Relaxed structures from a DFT study of gaseous AlF3; name: aluminium trifluoride

They can include metastable forms and fragments. An ion may have rearranged or come apart. Learned potentials proposed many of the starting structures.

The cation of AlF3 (1 Al and 3 F atoms, charge +1, doublet), relaxed in ωB97X-D3(BJ):
4
pbc="F F F"
Al -0.254 -0.133 0.039
F 0.626 0.834 -1.058
F 1.276 0.163 0.737
F -1.648 -0.864 0.282

The anion of AlF3 (1 Al and 3 F atoms, charge -1, doublet), relaxed in ωB97X-D3(BJ):
4
pbc="F F F"
Al 0.433 -0.004 0.082
F 0.019 -1.302 -0.948
F -0.443 -0.156 1.54
F -0.008 1.462 -0.675
